Relaxed structures from a DFT study of these cases:
- a Ga vacancy with added H near the interface of amorphous SiO2 on amorphous InGaZnO4 (model 2)
- a Ga vacancy near the interface of amorphous SiO2 on amorphous InGaZnO4 (model 2)

They can include metastable forms and reference structures, such as a clean host or a free molecule. Learned potentials proposed many of the starting structures, and made any amorphous part.

A periodic cell (Ga19HIn20O150Si35Zn20), relaxed in r2SCAN:
245
Lattice="11 0 0 0 11 0 0 0 26.7144" pbc="T T T"
In 10.976 9.043 0.025
In 8.407 5.824 0.096
O 3.476 9.077 0.07
Zn 9.029 1.18 0.247
O 6.993 1.49 0.189
Zn 10.725 3.539 0.603
O 7.22 4.002 0.603
O 6.669 6.928 0.714
O 6.779 9.501 0.903
Zn 5.888 0.195 0.958
O 9.745 10.555 0.998
Ga 2.539 10.514 1.082
Zn 2.66 7.556 1.177
O 9.716 7.811 1.252
Zn 2.375 2.537 1.71
O 3.955 6.251 1.659
O 4.232 0.024 1.785
O 9.553 2.426 1.801
O 1.449 9.156 1.779
O 1.045 4.059 1.991
O 9.094 5.343 2.089
O 1.649 0.839 2.156
In 8.481 9.236 2.254
Zn 10.585 0.724 2.437
Zn 10.698 6.593 2.351
In 7.898 3.442 2.615
In 5.73 6.644 2.574
O 1.493 6.829 2.917
O 3.547 3.32 2.957
In 2.84 5.238 3.147
O 6.608 2.003 3.406
O 7.475 7.653 3.442
Ga 4.57 10.28 3.467
O 8.919 10.824 3.544
Ga 1.647 8.581 3.6
O 6.767 5.081 3.667
O 3.545 8.77 3.72
In 0.059 3.6 3.757
Ga 8.502 5.995 3.838
O 6.356 10.184 3.832
Zn 4.818 2.406 4.042
O 0.171 1.63 4.227
Zn 1.944 0.837 4.281
O 9.16 4.072 4.394
O 4.459 6.264 4.368
O 10.076 6.776 4.394
O 3.892 0.627 4.532
Ga 7.371 0.667 4.463
O 0.888 9.999 4.551
Zn 10.079 0.119 5.126
O 1.538 4.648 5.052
Zn 6.913 8.667 5.14
Ga 5.72 5.182 5.369
Ga 3.729 7.692 5.427
O 1.814 7.77 5.535
O 4.567 3.66 5.607
O 8.644 1.383 5.67
O 5.018 8.978 6.034
Ga 2.761 3.636 6.119
In 0.244 6.305 6.09
O 6.683 6.778 6.138
O 8.305 9.592 6.145
O 2.315 1.838 6.219
O 6.221 0.952 6.32
In 9.06 3.289 6.439
O 7.04 4.267 6.437
Ga 1.063 9.466 6.368
In 4.386 0.02 6.554
O 4.048 6.508 6.923
O 10.962 10.969 6.905
O 9.553 5.322 6.996
O 2.618 10.041 7.133
Zn 6.199 2.704 7.236
Zn 7.965 0.421 7.348
Ga 0.88 1.486 7.346
Ga 7.797 5.851 7.32
O 10.913 8.335 7.425
O 10.888 2.998 7.495
Zn 5.514 7.719 7.511
Ga 9.105 8.864 7.596
O 2.727 4.09 7.904
O 1.048 6.063 8.139
O 8.11 2.294 8.195
Ga 2.957 5.99 8.291
O 8.352 7.388 8.379
O 4.34 0.658 8.644
Zn 0.322 4.366 8.81
O 8.496 10.135 8.836
Zn 3.381 2.57 8.912
O 5.426 3.14 8.951
O 1.703 1.298 9.062
O 7.304 5.278 9.087
O 2.631 7.848 9.12
Ga 0.734 7.78 9.156
O 5.473 8.357 9.24
In 2.733 10.322 9.165
Ga 8.768 2.782 9.837
Ga 5.751 4.74 9.82
O 4.116 5.667 9.774
Ga 8.871 6.214 9.846
O 0.717 9.652 10.005
O 9.632 4.459 10.136
Zn 9.947 10.584 10.083
In 5.467 1.482 10.346
O 10.079 1.541 10.327
O 10.46 7.171 10.313
In 7.109 8.969 10.399
Ga 4.11 7.902 10.482
Ga 0.879 1.972 10.589
O 1.179 3.811 10.625
O 3.733 2.549 10.915
O 3.457 9.7 11.025
O 7.483 2.363 11.134
O 6.367 10.823 11.051
O 7.991 7.08 11.242
In 3.338 4.526 11.512
O 8.871 9.742 11.594
O 5.685 4.766 11.73
O 3.04 6.825 11.675
O 5.526 8.104 11.847
Zn 10.892 4.726 11.867
In 1.607 9.806 11.961
O 1.128 0.931 12.088
In 7.812 0.499 12.36
In 9.7 7.894 12.403
Zn 6.815 3.438 12.688
In 6.662 6.491 12.78
O 2.614 7.692 12.783
O 10.765 6.24 12.981
O 2.138 4.644 13.14
In 4.379 8.94 13.447
O 6.359 1.728 13.459
O 10.188 3.517 13.539
O 0.232 9.093 13.465
O 7.9 4.822 13.569
O 9.331 0.732 13.794
In 0.364 1.823 13.782
H 2.178 3.909 13.812
Zn 1.417 6.309 13.935
O 8.143 7.649 13.939
O 2.532 10.104 13.933
O 5.229 6.914 14.218
O 5.698 10.357 14.153
Si 9.063 4.19 14.541
Si 5.691 0.872 14.696
O 1.952 2.683 14.727
Si 1.157 9.702 14.685
O 4.229 1.421 15.096
O 0.281 0.027 15.172
Si 9.605 10.991 15.217
O 8.225 3.065 15.367
O 8.889 9.599 15.415
Si 8.124 8.172 15.468
O 9.777 5.061 15.733
O 2.114 6.373 15.664
Si 3.156 2.427 15.76
Si 5.278 7.336 15.77
O 3.962 8.322 15.849
O 6.661 1.075 16.008
O 1.368 8.864 16.021
O 3.935 3.808 16.133
O 6.608 8.212 16.052
Si 2.489 7.725 16.376
O 9.264 0.939 16.453
Si 7.969 1.911 16.462
O 8.945 7.322 16.557
O 5.146 6.097 16.774
O 2.522 1.798 17.098
Si 9.385 5.877 17.1
Si 4.604 4.674 17.316
O 5.87 3.898 17.936
O 8.189 5.119 17.887
O 7.959 2.476 17.965
O 2.675 7.673 17.957
O 10.548 6.141 18.2
O 0.51 0.621 18.323
Si 1.788 1.637 18.5
Si 7.371 3.873 18.519
O 3.587 4.892 18.547
O 1.245 3.035 19.118
O 9.859 9.624 19.337
O 2.87 0.97 19.515
Si 2.575 7.87 19.537
Si 10.763 10.965 19.6
Si 10.828 6.467 19.776
O 3.057 9.344 19.949
O 1.064 7.492 19.952
O 7.438 3.868 20.136
Si 3.76 5.279 20.116
O 9.789 1.035 20.344
O 3.556 6.86 20.3
Si 1.202 3.804 20.549
O 0.128 5.028 20.486
O 9.619 7.295 20.509
Si 2.56 10.755 20.542
O 5.222 5.019 20.675
Si 9.239 8.867 20.677
O 0.957 10.65 20.671
O 2.651 4.424 20.913
O 7.639 8.964 20.999
Si 6.503 4.366 21.369
O 0.907 2.686 21.686
Si 9.315 0.511 21.808
O 7.695 0.472 21.89
O 9.775 9.902 21.875
O 3.24 0.088 21.954
O 5.535 9.889 22.243
Si 7.137 9.961 22.209
O 5.957 3.129 22.267
O 7.252 5.453 22.28
O 9.967 1.447 22.947
Si 4.383 10.714 23.019
Si 0.402 2.193 23.132
O 9.568 4.988 23.374
O 8.766 7.401 23.357
Si 8.208 5.874 23.519
O 5.065 1.04 23.647
Si 5.405 2.615 23.677
O 7.724 9.692 23.706
O 1.33 1.182 24.016
O 0.431 3.46 24.121
O 4.009 3.338 24.17
O 0.919 5.979 24.247
O 3.744 9.849 24.218
Si 10.745 4.87 24.449
Si 8.807 8.67 24.366
O 6.536 2.928 24.805
O 3.214 7.311 24.783
O 10.242 9.2 24.815
O 7.54 5.654 24.944
Si 3.953 8.669 25.299
Si 2.037 6.349 25.358
O 5.551 8.407 25.42
Si 1.182 1.268 25.639
Si 3.472 3.505 25.688
O 8.122 8.194 25.786
O 2.737 4.931 25.874
O 10.214 4.887 26.006
O 10.777 1.86 26.188
O 2.387 2.34 26.213
O 1.489 10.811 26.263
Si 6.379 2.958 26.419
Si 6.695 8.28 26.531
O 1.285 7.137 26.556
O 4.756 3.178 26.673

A periodic cell (Ga19HIn20O150Si35Zn20), relaxed in r2SCAN:
245
Lattice="11 0 0 0 11 0 0 0 26.7144" pbc="T T T"
In 10.987 9.024 0.024
In 8.434 5.799 0.107
O 3.518 9.04 0.126
Zn 9.034 1.154 0.238
O 6.999 1.475 0.177
Zn 10.738 3.508 0.595
O 7.229 3.985 0.602
O 6.733 6.92 0.749
Zn 5.891 0.181 0.945
O 6.785 9.488 0.916
O 9.752 10.533 0.997
Ga 2.547 10.5 1.077
Zn 2.664 7.537 1.196
O 9.728 7.787 1.256
Zn 2.378 2.524 1.698
O 3.965 6.227 1.665
O 4.236 0.031 1.781
O 9.555 2.409 1.8
O 1.448 9.152 1.78
O 1.044 4.048 1.992
O 9.104 5.317 2.102
O 1.647 0.826 2.152
Zn 10.707 6.564 2.349
In 8.492 9.206 2.254
Zn 10.588 0.705 2.425
In 7.892 3.42 2.608
In 5.731 6.639 2.575
O 1.497 6.819 2.916
O 3.531 3.299 2.972
In 2.833 5.219 3.145
O 6.593 1.982 3.389
O 7.471 7.636 3.457
Ga 4.555 10.266 3.454
O 8.901 10.807 3.529
Ga 1.637 8.572 3.598
In 0.039 3.58 3.745
O 6.755 5.066 3.658
O 3.535 8.757 3.733
Ga 8.497 5.976 3.833
O 6.33 10.157 3.852
Zn 4.808 2.38 4.037
O 0.155 1.613 4.226
Zn 1.926 0.818 4.261
Ga 7.356 0.64 4.436
O 9.143 4.052 4.396
O 4.436 6.251 4.381
O 10.069 6.758 4.394
O 3.868 0.609 4.519
O 0.866 9.985 4.543
O 1.519 4.633 5.04
Zn 10.052 0.106 5.114
Zn 6.883 8.642 5.155
Ga 5.708 5.17 5.347
Ga 3.704 7.675 5.446
O 1.786 7.761 5.535
O 4.561 3.639 5.615
O 8.603 1.357 5.655
Ga 2.742 3.625 6.099
In 0.225 6.292 6.086
O 6.632 6.767 6.147
O 4.992 8.956 6.073
O 8.284 9.576 6.133
O 2.315 1.82 6.221
O 6.166 0.95 6.32
In 9.014 3.263 6.429
O 7.023 4.255 6.411
Ga 1.025 9.449 6.361
In 4.345 10.998 6.537
O 10.934 10.955 6.887
O 9.529 5.304 7.006
O 3.992 6.508 6.959
O 2.582 10.023 7.131
Zn 6.111 2.725 7.185
Zn 7.905 0.403 7.324
Ga 0.859 1.464 7.319
Ga 7.766 5.84 7.303
O 10.874 8.335 7.437
O 10.845 2.964 7.458
Zn 5.461 7.695 7.555
Ga 9.065 8.857 7.599
O 2.683 4.074 7.879
O 1.018 6.078 8.129
O 8.014 2.275 8.176
Ga 2.906 5.96 8.319
O 8.293 7.38 8.375
O 4.311 0.615 8.647
Zn 0.252 4.375 8.739
Zn 3.327 2.522 8.847
O 8.41 10.121 8.82
O 5.291 3.14 8.922
O 1.696 1.291 9.042
O 7.231 5.254 9.045
Ga 0.685 7.786 9.171
O 2.578 7.867 9.185
In 2.696 10.263 9.164
O 5.411 8.267 9.319
Ga 8.695 2.758 9.82
Ga 5.689 4.737 9.802
O 4.027 5.614 9.806
Ga 8.808 6.177 9.829
O 0.64 9.702 10.011
O 9.563 4.433 10.095
Zn 9.804 10.566 10.138
In 5.617 1.432 10.173
O 10.016 1.507 10.252
O 10.396 7.15 10.288
In 7.088 8.892 10.389
Ga 0.749 2.022 10.483
O 1.127 3.823 10.486
Ga 4.052 7.915 10.585
O 7.362 2.362 11.034
O 3.809 2.481 11.001
O 6.253 10.728 11.032
O 3.38 9.711 11.083
O 7.926 7.012 11.224
H 3.22 1.921 11.54
O 8.766 9.648 11.579
In 3.401 4.648 11.677
O 5.634 4.739 11.695
Zn 10.875 4.735 11.772
O 3.005 6.818 11.757
In 1.507 10.034 11.94
O 1.355 1.211 12.038
O 5.462 8.104 11.992
In 9.722 7.851 12.378
In 7.471 0.2 12.601
Zn 6.872 3.428 12.633
In 6.675 6.451 12.816
O 10.833 6.21 12.927
O 2.644 7.608 12.936
O 2.016 4.305 13.085
O 0.202 9.144 13.33
O 6.192 1.84 13.412
O 10.208 3.474 13.491
O 7.977 4.776 13.479
In 4.255 9.069 13.46
In 1.034 2.515 13.669
O 9.01 0.634 13.793
O 8.189 7.62 13.888
O 2.452 10.223 13.884
Zn 1.43 6.045 13.968
O 5.667 10.506 14.067
O 5.33 6.345 14.317
Si 9.103 4.145 14.503
Si 1.064 9.75 14.614
Si 5.58 1.028 14.685
O 4.084 1.511 15.047
O 0.179 0.011 15.109
Si 9.537 10.994 15.16
O 8.234 3.088 15.383
Si 8.111 8.148 15.418
O 8.921 9.533 15.44
O 1.723 2.652 15.494
O 3.96 8.19 15.54
O 9.813 5.072 15.665
O 2.101 6.252 15.693
Si 5.292 7.183 15.666
O 6.533 8.219 15.815
O 1.365 8.778 15.839
O 6.536 1.208 15.992
Si 3.211 2.492 16.021
O 4.053 3.874 16.184
Si 2.496 7.674 16.235
O 9.154 0.876 16.446
Si 7.93 1.916 16.451
O 8.781 7.233 16.553
O 5.115 6.231 16.942
Si 9.415 5.847 17.055
Si 4.651 4.749 17.395
O 3.039 1.824 17.479
O 2.799 7.809 17.799
O 8.341 5.02 17.931
O 7.906 2.428 17.978
O 5.929 4.01 18.011
O 10.603 6.22 18.099
O 0.714 0.714 18.375
Si 7.426 3.852 18.557
O 3.597 4.892 18.607
Si 1.987 1.724 18.675
O 1.361 3.134 19.171
O 9.909 9.729 19.277
Si 2.663 7.956 19.387
Si 10.857 0.034 19.575
Si 10.892 6.547 19.672
O 1.156 7.544 19.787
O 3.1 9.441 19.822
O 2.911 1.104 19.856
Si 3.796 5.376 20.141
O 7.469 3.862 20.176
O 3.648 6.975 20.188
O 9.883 1.106 20.327
O 0.156 5.126 20.431
O 9.705 7.388 20.426
Si 1.249 3.928 20.58
Si 9.294 8.947 20.605
Si 2.578 10.732 20.628
O 5.252 5.097 20.713
O 0.976 10.607 20.689
O 7.692 9.013 20.95
O 2.662 4.607 20.994
Si 6.52 4.395 21.38
O 0.933 2.817 21.724
Si 9.367 0.564 21.772
O 9.806 9.953 21.837
O 7.745 0.514 21.861
O 3.198 10.873 22.09
Si 7.203 9.994 22.179
O 5.949 3.163 22.27
O 7.281 5.466 22.3
O 5.601 9.899 22.256
O 10.006 1.49 22.929
Si 0.434 2.24 23.138
Si 4.441 10.675 23.069
O 9.589 4.982 23.398
O 8.803 7.404 23.366
Si 8.236 5.883 23.532
O 5.074 1.057 23.617
Si 5.405 2.629 23.67
O 7.785 9.716 23.681
O 1.355 1.204 24.008
O 4.009 3.34 24.18
O 0.453 3.463 24.184
O 0.931 5.988 24.259
O 3.874 9.87 24.339
Si 8.845 8.684 24.358
Si 10.764 4.877 24.473
O 6.537 2.933 24.803
O 3.221 7.319 24.798
O 10.284 9.204 24.811
O 7.566 5.67 24.96
Si 2.049 6.349 25.37
Si 3.999 8.636 25.354
O 5.581 8.31 25.455
Si 1.202 1.258 25.63
Si 3.479 3.504 25.697
O 8.158 8.229 25.788
O 2.75 4.933 25.889
O 10.239 4.891 26.034
O 10.792 1.826 26.198
O 2.393 2.34 26.227
O 1.527 10.799 26.246
Si 6.385 2.946 26.415
Si 6.74 8.26 26.546
O 1.295 7.13 26.571
O 4.763 3.17 26.681

A periodic cell (Ga19HIn20O150Si35Zn20), relaxed in r2SCAN:
245
Lattice="11 0 0 0 11 0 0 0 26.7144" pbc="T T T"
In 0.005 9.031 0.032
In 8.431 5.796 0.098
O 3.533 9.058 0.124
Zn 9.043 1.159 0.236
O 7.003 1.468 0.185
Zn 10.745 3.515 0.599
O 7.244 3.977 0.585
O 6.727 6.92 0.734
O 6.801 9.49 0.91
Zn 5.9 0.179 0.973
O 9.768 10.54 0.99
Ga 2.557 10.514 1.089
Zn 2.679 7.555 1.202
O 9.747 7.799 1.265
Zn 2.385 2.533 1.708
O 3.969 6.238 1.668
O 4.24 0.041 1.802
O 9.562 2.413 1.794
O 1.469 9.158 1.79
O 1.051 4.06 1.999
O 9.112 5.325 2.092
O 1.651 0.837 2.162
In 8.507 9.216 2.247
Zn 10.72 6.564 2.345
Zn 10.591 0.716 2.432
In 7.901 3.422 2.602
In 5.737 6.655 2.57
O 1.502 6.822 2.934
O 3.54 3.308 2.978
In 2.846 5.23 3.157
O 6.596 1.991 3.388
O 7.481 7.644 3.441
Ga 4.557 10.276 3.478
O 8.914 10.822 3.514
O 6.763 5.071 3.633
Ga 1.652 8.578 3.61
O 3.55 8.759 3.744
In 0.064 3.59 3.759
Ga 8.503 5.986 3.816
O 6.341 10.164 3.832
Zn 4.809 2.379 4.048
O 0.158 1.622 4.238
Zn 1.931 0.835 4.28
Ga 7.364 0.644 4.427
O 9.162 4.061 4.391
O 4.443 6.255 4.384
O 10.07 6.757 4.408
O 3.871 0.614 4.545
O 0.881 9.992 4.554
Zn 10.056 0.092 5.121
O 1.535 4.64 5.072
Zn 6.89 8.654 5.14
Ga 5.723 5.164 5.323
Ga 3.726 7.683 5.461
O 1.806 7.771 5.544
O 8.615 1.353 5.645
O 4.572 3.646 5.624
Ga 2.764 3.637 6.148
In 0.257 6.302 6.081
O 6.641 6.766 6.103
O 5.015 8.97 6.077
O 8.317 9.595 6.08
O 2.313 1.84 6.232
O 6.176 0.949 6.296
In 9.041 3.247 6.41
O 7.058 4.252 6.365
Ga 1.05 9.467 6.374
In 4.354 0.019 6.58
O 10.953 10.968 6.898
O 9.576 5.282 7.047
O 4.002 6.527 6.977
Zn 6.126 2.725 7.166
Ga 7.792 5.838 7.235
O 2.603 10.016 7.164
Zn 7.887 0.411 7.316
Ga 0.881 1.475 7.349
O 10.888 8.34 7.418
O 10.845 2.96 7.516
Zn 5.499 7.695 7.553
Ga 9.079 8.88 7.554
O 2.714 4.103 7.926
O 8.026 2.287 8.133
O 1.021 6.074 8.152
O 8.293 7.398 8.279
Ga 2.928 5.978 8.355
O 4.326 0.619 8.69
Zn 0.073 4.464 8.715
O 8.39 10.117 8.788
O 5.37 3.139 8.891
Zn 3.319 2.633 9.018
O 7.222 5.319 8.973
O 1.714 1.292 9.064
Ga 0.686 7.793 9.154
O 2.577 7.841 9.212
In 2.76 10.265 9.198
O 5.401 8.314 9.305
Ga 5.711 4.739 9.733
Ga 8.648 2.7 9.791
O 4.114 5.698 9.832
Ga 8.748 6.249 9.763
O 0.653 9.689 9.993
O 9.434 4.438 10.107
Zn 9.809 10.527 10.082
O 9.978 1.466 10.186
O 10.352 7.18 10.232
In 5.446 1.515 10.351
In 7.038 8.967 10.401
Ga 0.717 1.883 10.496
O 0.869 3.736 10.607
Ga 4.074 7.823 10.57
O 3.78 2.673 10.97
O 7.403 2.286 11.092
O 3.389 9.642 11.121
O 6.199 10.774 11.07
O 7.916 7.067 11.188
H 1.432 4.016 11.418
O 8.757 9.689 11.552
O 5.842 4.771 11.656
O 3.079 6.735 11.8
In 3.734 4.611 11.864
Zn 10.295 4.665 11.891
In 1.501 9.959 11.936
O 5.476 8.091 11.999
O 1.145 1.076 12.075
In 9.711 7.881 12.322
In 7.525 0.312 12.524
Zn 6.966 3.426 12.656
O 1.975 4.262 12.83
In 6.722 6.483 12.808
O 10.765 6.193 12.858
O 2.644 7.576 12.918
O 0.187 9.099 13.332
O 6.188 1.879 13.424
In 4.246 9.12 13.401
O 10.234 3.43 13.549
O 8.094 4.777 13.452
In 1.093 2.456 13.607
O 9.014 0.641 13.806
Zn 1.395 6.014 13.821
O 8.227 7.609 13.866
O 2.426 10.201 13.888
O 5.648 10.52 14.062
O 5.362 6.184 14.286
Si 9.132 4.123 14.56
Si 1.046 9.708 14.615
Si 5.574 1.03 14.677
O 4.072 1.508 15.035
O 0.162 10.955 15.139
Si 9.521 10.977 15.167
O 1.755 2.753 15.416
O 8.209 3.099 15.408
Si 8.098 8.13 15.395
O 8.873 9.53 15.45
O 3.946 8.092 15.452
O 2.072 6.175 15.562
Si 5.28 7.099 15.592
O 9.838 5.056 15.702
O 6.502 8.161 15.714
O 1.355 8.706 15.812
O 6.521 1.21 15.995
Si 3.213 2.504 15.997
Si 2.481 7.577 16.149
O 4.09 3.859 16.179
O 9.145 0.874 16.446
Si 7.914 1.905 16.465
O 8.743 7.21 16.542
O 5.13 6.204 16.913
Si 9.411 5.85 17.073
O 2.983 1.83 17.439
Si 4.676 4.731 17.395
O 2.781 7.683 17.721
O 7.911 2.41 17.994
O 5.95 3.998 18.02
O 8.359 5.007 17.956
O 10.598 6.246 18.103
O 0.683 0.732 18.361
Si 7.442 3.837 18.575
O 3.617 4.87 18.6
Si 1.963 1.731 18.661
O 1.362 3.145 19.173
Si 2.67 7.933 19.3
O 9.881 9.738 19.272
Si 10.848 0.031 19.562
Si 10.904 6.561 19.674
O 3.1 9.44 19.67
O 2.901 1.094 19.823
O 1.171 7.553 19.758
Si 3.812 5.384 20.126
O 3.662 6.984 20.135
O 7.476 3.848 20.192
O 9.903 1.111 20.34
O 0.17 5.138 20.431
O 9.727 7.399 20.441
Si 1.262 3.94 20.582
Si 9.303 8.955 20.614
O 0.986 10.561 20.635
Si 2.587 10.692 20.551
O 5.269 5.12 20.704
O 2.677 4.624 20.986
O 7.706 9.013 20.97
Si 6.525 4.405 21.384
O 0.953 2.829 21.728
Si 9.386 0.569 21.784
O 9.828 9.959 21.841
O 7.764 0.518 21.875
O 3.211 10.779 22.016
Si 7.223 9.998 22.199
O 5.936 3.185 22.273
O 7.299 5.475 22.291
O 5.624 9.89 22.274
O 10.029 1.497 22.936
Si 4.429 10.658 23.039
Si 0.456 2.251 23.143
O 9.606 4.988 23.398
O 8.815 7.407 23.367
Si 8.251 5.886 23.528
O 5.017 1.069 23.558
Si 5.385 2.629 23.662
O 7.812 9.725 23.697
O 1.38 1.215 24.012
O 4.004 3.354 24.188
O 0.474 3.475 24.187
O 0.945 5.999 24.267
O 3.861 9.874 24.323
Si 8.865 8.682 24.366
Si 10.779 4.886 24.477
O 6.524 2.895 24.797
O 3.236 7.324 24.808
O 10.304 9.196 24.817
O 7.571 5.661 24.949
Si 2.062 6.359 25.38
O 5.594 8.34 25.444
Si 4.007 8.652 25.351
Si 1.214 1.267 25.635
Si 3.485 3.514 25.708
O 8.172 8.217 25.791
O 2.756 4.942 25.904
O 10.248 4.899 26.035
O 10.801 1.836 26.193
O 2.401 2.349 26.238
O 1.538 10.809 26.255
Si 6.389 2.935 26.411
Si 6.748 8.266 26.54
O 1.308 7.142 26.581
O 4.772 3.177 26.686

A periodic cell (Ga19HIn20O150Si35Zn20), relaxed in r2SCAN:
245
Lattice="11 0 0 0 11 0 0 0 26.7144" pbc="T T T"
In 10.987 8.999 -0.001
In 8.452 5.818 0.12
O 3.507 9.019 0.106
Zn 9.032 1.134 0.24
O 7.002 1.481 0.182
Zn 10.737 3.487 0.587
O 7.218 3.995 0.619
O 6.728 6.927 0.737
O 6.777 9.491 0.904
Zn 5.892 0.191 0.958
O 9.748 10.5 0.98
Ga 2.547 10.469 1.07
Zn 2.673 7.508 1.186
O 9.719 7.739 1.212
O 3.967 6.185 1.639
Zn 2.385 2.482 1.687
O 4.234 0.003 1.782
O 9.564 2.382 1.807
O 1.439 9.12 1.766
O 1.052 4.01 1.98
O 1.646 0.79 2.146
O 9.118 5.291 2.102
In 8.489 9.171 2.226
Zn 10.719 6.538 2.323
Zn 10.595 0.658 2.421
In 7.898 3.402 2.603
In 5.735 6.594 2.558
O 3.552 3.253 2.944
O 1.504 6.782 2.907
In 2.843 5.171 3.119
O 6.61 1.94 3.365
O 7.48 7.61 3.434
Ga 4.571 10.232 3.456
O 8.933 10.753 3.523
Ga 1.654 8.542 3.581
In 0.041 3.525 3.726
O 6.773 5.036 3.663
O 3.557 8.711 3.677
Ga 8.499 5.954 3.826
O 6.355 10.133 3.828
Zn 4.824 2.337 4.025
O 0.161 1.565 4.223
Zn 1.943 0.782 4.252
O 4.466 6.215 4.346
Ga 7.387 0.602 4.4
O 9.158 4.03 4.396
O 10.072 6.752 4.365
O 3.887 0.566 4.526
O 0.902 9.955 4.539
O 1.546 4.576 5.002
Zn 10.062 0.071 5.122
Zn 6.907 8.624 5.131
Ga 5.716 5.141 5.363
Ga 3.731 7.64 5.399
O 1.822 7.736 5.507
O 8.591 1.315 5.645
O 4.581 3.601 5.572
In 0.256 6.238 5.995
O 4.989 8.942 6.016
Ga 2.773 3.565 6.073
O 6.706 6.747 6.125
O 2.331 1.763 6.206
O 8.278 9.552 6.153
O 6.155 0.92 6.379
In 8.998 3.226 6.413
Ga 1.065 9.416 6.354
O 7.019 4.236 6.456
In 4.328 10.986 6.578
O 4.06 6.447 6.892
O 10.95 10.909 6.881
O 9.555 5.265 7.009
O 2.588 9.979 7.196
Zn 7.891 0.37 7.34
Ga 0.866 1.431 7.298
Zn 6.141 2.682 7.253
Ga 7.8 5.824 7.329
O 10.861 2.931 7.372
O 10.891 8.292 7.394
Zn 5.504 7.673 7.473
Ga 9.098 8.847 7.602
O 2.781 4.026 7.842
O 1.064 6 7.966
O 8.071 2.237 8.189
Ga 2.956 5.895 8.247
O 8.38 7.361 8.417
Zn 0.113 4.404 8.607
O 4.257 0.638 8.692
O 8.478 10.109 8.841
Zn 3.323 2.536 8.929
O 5.366 3.12 8.977
Ga 0.71 7.652 9.039
O 1.62 1.279 9.053
O 7.237 5.295 9.08
O 2.589 7.716 9.126
O 5.473 8.274 9.208
In 2.65 10.323 9.226
Ga 5.721 4.715 9.839
O 4.097 5.64 9.767
Ga 8.684 2.695 9.862
Ga 8.826 6.136 9.87
O 9.553 4.368 10.047
O 0.643 9.535 10.017
Zn 9.876 10.537 10.177
In 5.448 1.466 10.345
O 1.179 3.937 10.323
O 10.578 6.869 10.257
O 10.045 1.491 10.358
Ga 4.122 7.765 10.426
In 7.097 8.895 10.354
Ga 0.742 2.146 10.452
O 3.669 2.473 10.984
O 3.398 9.531 11.009
O 6.232 10.724 11.004
O 7.372 2.302 11.113
O 8.005 6.996 11.295
Zn 0.124 5.148 11.482
In 3.33 4.483 11.575
O 8.759 9.637 11.583
O 5.633 4.745 11.744
O 3.058 6.699 11.689
O 5.506 8.041 11.824
H 2.402 1.667 11.926
In 1.558 9.164 11.888
O 1.431 1.48 12.082
In 7.485 0.292 12.503
In 9.554 7.889 12.575
Zn 6.868 3.435 12.675
In 6.613 6.466 12.837
O 2.628 7.51 12.832
O 10.767 6.279 12.949
O 1.835 4.443 12.972
O 6.169 1.835 13.429
In 4.354 8.977 13.39
O 0.137 9.103 13.406
O 7.82 4.846 13.626
In 0.863 2.725 13.741
O 9.985 3.418 13.671
O 2.447 10.088 13.696
O 8.942 0.616 13.798
Zn 1.357 6.081 14.014
O 5.655 10.471 14.034
O 8.062 7.684 14.054
O 5.22 7.032 14.257
Si 8.959 4.194 14.637
Si 1.078 9.856 14.557
Si 5.572 0.974 14.681
O 0.198 0.159 14.972
O 4.083 1.478 15.061
Si 9.553 0.055 15.152
O 1.806 2.823 15.448
O 8.038 3.207 15.547
O 9.034 9.565 15.537
Si 8.099 8.249 15.584
O 9.756 5.138 15.729
O 2.094 6.48 15.655
Si 5.256 7.509 15.799
O 3.917 8.468 15.795
O 1.346 9.015 15.893
O 6.536 1.12 15.993
Si 3.259 2.529 15.998
O 6.555 8.436 16.075
O 4.166 3.878 16.157
Si 2.433 7.875 16.309
O 9.182 0.989 16.409
Si 7.865 1.915 16.497
O 8.722 7.261 16.691
O 5.134 6.286 16.822
Si 9.424 5.889 17.15
Si 4.712 4.815 17.35
O 3.019 1.865 17.446
O 2.607 7.853 17.896
O 7.812 2.367 18.045
O 6.01 4.157 18.004
O 8.477 4.961 18.066
O 10.649 6.301 18.141
O 0.714 0.712 18.365
O 3.639 4.938 18.548
Si 1.982 1.734 18.65
Si 7.456 3.838 18.608
O 1.341 3.135 19.155
O 9.939 9.723 19.285
Si 2.624 7.971 19.487
Si 10.86 0.05 19.578
Si 10.887 6.556 19.74
O 2.928 1.112 19.811
O 3.09 9.443 19.931
O 1.156 7.524 19.987
Si 3.807 5.381 20.102
O 7.456 3.819 20.225
O 3.687 6.982 20.17
O 9.859 1.115 20.305
O 0.113 5.101 20.447
O 9.673 7.393 20.452
Si 1.234 3.925 20.566
Si 9.287 8.96 20.609
O 5.239 5.062 20.711
O 0.977 10.681 20.715
Si 2.581 10.787 20.655
O 2.647 4.627 20.93
O 7.682 9.043 20.932
Si 6.494 4.365 21.408
O 0.958 2.811 21.719
Si 9.353 0.582 21.759
O 9.797 9.972 21.833
O 7.733 0.535 21.856
O 3.217 10.997 22.103
O 5.587 9.921 22.245
Si 7.19 10.014 22.169
O 5.916 3.128 22.284
O 7.241 5.44 22.335
O 10.001 1.508 22.909
Si 0.437 2.237 23.128
Si 4.439 10.689 23.083
O 9.574 4.984 23.401
O 8.766 7.402 23.352
Si 8.218 5.878 23.544
O 5.103 1.028 23.701
Si 5.402 2.611 23.701
O 7.777 9.726 23.665
O 1.343 1.192 24.003
O 3.995 3.313 24.188
O 0.447 3.458 24.175
O 0.923 5.977 24.251
Si 8.829 8.685 24.342
O 3.833 9.83 24.299
Si 10.755 4.868 24.47
O 6.537 2.957 24.817
O 3.224 7.284 24.791
O 10.279 9.184 24.786
O 7.571 5.678 24.983
Si 3.987 8.616 25.334
Si 2.044 6.326 25.363
O 5.574 8.316 25.435
Si 1.192 1.236 25.625
Si 3.468 3.482 25.704
O 8.146 8.249 25.776
O 2.731 4.907 25.888
O 10.239 4.876 26.032
O 10.783 1.806 26.191
O 2.387 2.312 26.227
O 1.518 10.776 26.24
Si 6.382 2.954 26.428
Si 6.727 8.266 26.533
O 1.294 7.113 26.563
O 4.755 3.157 26.687
